Relaxed crystal structures

Co2IrSn (I4/mmm), relaxed in r2SCAN:
{"group": "I4/mmm", "cell": {"a": 5.537, "c": 7.302}, "sites": [["Co", "8h", 0.2142, 0.2142, 0], ["Ir", "4e", 0, 0, 0.3063], ["Sn", "4d", 0, 0.5, 0.25]]}

Co2IrSn (P21/m), relaxed in r2SCAN:
{"group": "P2_1/m", "cell": {"a": 5.309, "b": 4.275, "c": 5.451, "beta": 113.84}, "sites": [["Co", "2e", 0.1168, 0.25, 0.3508], ["Co", "2e", 0.1371, 0.25, 0.7903], ["Ir", "2e", 0.6216, 0.25, 0.3624], ["Sn", "2e", 0.6848, 0.25, 0.8842]]}

Co2IrSn (Cmcm), no spin, relaxed in r2SCAN:
{"group": "Cmcm", "cell": {"a": 5.419, "b": 9.316, "c": 4.26}, "sites": [["Co", "8g", 0.2261, 0.0783, 0.25], ["Ir", "4c", 0, 0.8321, 0.25], ["Sn", "4c", 0, 0.3468, 0.25]]}

Co2IrSn (F-43m), relaxed in r2SCAN:
{"group": "F-43m", "cell": {"a": 6.102}, "sites": [["Co", "4a", 0, 0, 0], ["Co", "4c", 0.25, 0.25, 0.25], ["Ir", "4b", 0.5, 0.5, 0.5], ["Sn", "4d", 0.75, 0.75, 0.75]]}

Co2IrSn (P-3), relaxed in r2SCAN:
{"group": "P-3", "cell": {"a": 4.348, "c": 14.953}, "sites": [["Ir", "1a", 0, 0, 0], ["Co", "2d", "1/3", "2/3", 0.0079], ["Co", "6g", 0.3349, 0.015, 0.1383], ["Sn", "2d", "1/3", "2/3", 0.2779], ["Ir", "2c", 0, 0, 0.318], ["Sn", "2d", "2/3", "1/3", 0.4207], ["Ir", "1b", 0, 0, 0.5]]}

Co2IrSn (R-3m), relaxed in r2SCAN:
{"group": "R-3m", "cell": {"a": 4.002, "c": 105.099}, "sites": [["Ir", "3a", 0, 0, 0], ["Sn", "6c", 0, 0, 0.68], ["Ir", "6c", 0, 0, 0.0267], ["Sn", "6c", 0, 0, 0.3734], ["Ir", "6c", 0, 0, 0.0534], ["Sn", "6c", 0, 0, 0.7334], ["Ir", "6c", 0, 0, 0.0802], ["Sn", "6c", 0, 0, 0.4265], ["Co", "6c", 0, 0, 0.7789], ["Co", "6c", 0, 0, 0.1055], ["Co", "6c", 0, 0, 0.453], ["Co", "6c", 0, 0, 0.8018], ["Co", "6c", 0, 0, 0.128], ["Co", "6c", 0, 0, 0.4757], ["Co", "6c", 0, 0, 0.8243], ["Co", "6c", 0, 0, 0.1514], ["Ir", "3b", 0, 0, 0.5]]}

Co2IrSn (P3m1), relaxed in r2SCAN:
{"group": "P3m1", "cell": {"a": 3.982, "c": 53.115}, "sites": [["Ir", "1a", 0, 0, 0.0257], ["Ir", "1a", 0, 0, 0.0789], ["Ir", "1a", 0, 0, 0.132], ["Ir", "1a", 0, 0, 0.1851], ["Ir", "1a", 0, 0, 0.2382], ["Ir", "1a", 0, 0, 0.2913], ["Ir", "1a", 0, 0, 0.3445], ["Ir", "1a", 0, 0, 0.3976], ["Ir", "1a", 0, 0, 0.4507], ["Ir", "1a", 0, 0, 0.5038], ["Ir", "1a", 0, 0, 0.5568], ["Ir", "1a", 0, 0, 0.6106], ["Sn", "1c", "2/3", "1/3", -0.0004], ["Sn", "1b", "1/3", "2/3", 0.0524], ["Sn", "1c", "2/3", "1/3", 0.1055], ["Sn", "1b", "1/3", "2/3", 0.1586], ["Sn", "1c", "2/3", "1/3", 0.2117], ["Sn", "1b", "1/3", "2/3", 0.2648], ["Sn", "1c", "2/3", "1/3", 0.3179], ["Sn", "1b", "1/3", "2/3", 0.371], ["Sn", "1c", "2/3", "1/3", 0.4241], ["Sn", "1b", "1/3", "2/3", 0.4773], ["Sn", "1c", "2/3", "1/3", 0.5305], ["Sn", "1b", "1/3", "2/3", 0.5835], ["Co", "1c", "2/3", "1/3", 0.6283], ["Co", "1b", "1/3", "2/3", 0.6413], ["Co", "1a", 0, 0, 0.6586], ["Co", "1c", "2/3", "1/3", 0.6729], ["Co", "1b", "1/3", "2/3", 0.6878], ["Co", "1a", 0, 0, 0.7037], ["Co", "1c", "2/3", "1/3", 0.7184], ["Co", "1b", "1/3", "2/3", 0.7336], ["Co", "1a", 0, 0, 0.7489], ["Co", "1c", "2/3", "1/3", 0.7641], ["Co", "1b", "1/3", "2/3", 0.7793], ["Co", "1a", 0, 0, 0.7945], ["Co", "1c", "2/3", "1/3", 0.8096], ["Co", "1b", "1/3", "2/3", 0.8249], ["Co", "1a", 0, 0, 0.8401], ["Co", "1c", "2/3", "1/3", 0.8553], ["Co", "1b", "1/3", "2/3", 0.8705], ["Co", "1a", 0, 0, 0.8855], ["Co", "1c", "2/3", "1/3", 0.9011], ["Co", "1b", "1/3", "2/3", 0.916], ["Co", "1a", 0, 0, 0.9307], ["Co", "1c", "2/3", "1/3", 0.9468], ["Co", "1b", "1/3", "2/3", 0.9615], ["Co", "1a", 0, 0, 0.9753]]}

Co2IrSn (P-3), relaxed in r2SCAN:
{"group": "P-3", "cell": {"a": 4.403, "c": 29.096}, "sites": [["Co", "6g", 0.3374, -0.0006, 0.0337], ["Ir", "2c", 0, 0, 0.1053], ["Co", "2d", "1/3", "2/3", 0.1061], ["Co", "2d", "2/3", "1/3", 0.1067], ["Co", "6g", 0.333, -0.007, 0.1746], ["Ir", "2d", "2/3", "1/3", 0.2456], ["Sn", "2d", "1/3", "2/3", 0.2623], ["Ir", "2c", 0, 0, 0.3072], ["Sn", "2d", "2/3", "1/3", 0.3405], ["Sn", "2c", 0, 0, 0.4009], ["Ir", "2d", "2/3", "1/3", 0.4346], ["Sn", "2d", "1/3", "2/3", 0.4689]]}

Co2IrSn (P3m1), relaxed in r2SCAN:
{"group": "P3m1", "cell": {"a": 3.99, "c": 26.48}, "sites": [["Co", "1a", 0, 0, 0], ["Co", "1a", 0, 0, 0.0892], ["Co", "1a", 0, 0, 0.1795], ["Co", "1a", 0, 0, 0.2698], ["Co", "1b", "1/3", "2/3", 0.0277], ["Co", "1b", "1/3", "2/3", 0.1192], ["Co", "1b", "1/3", "2/3", 0.2108], ["Co", "1b", "1/3", "2/3", 0.3044], ["Co", "1c", "2/3", "1/3", 0.0572], ["Co", "1c", "2/3", "1/3", 0.1493], ["Co", "1c", "2/3", "1/3", 0.2407], ["Co", "1c", "2/3", "1/3", 0.3306], ["Ir", "1a", 0, 0, 0.3659], ["Ir", "1a", 0, 0, 0.4737], ["Ir", "1a", 0, 0, 0.5798], ["Ir", "1a", 0, 0, 0.6862], ["Ir", "1a", 0, 0, 0.7925], ["Ir", "1a", 0, 0, 0.8991], ["Sn", "1b", "1/3", "2/3", 0.4202], ["Sn", "1b", "1/3", "2/3", 0.6329], ["Sn", "1b", "1/3", "2/3", 0.8457], ["Sn", "1c", "2/3", "1/3", 0.5264], ["Sn", "1c", "2/3", "1/3", 0.7392], ["Sn", "1c", "2/3", "1/3", 0.9512]]}
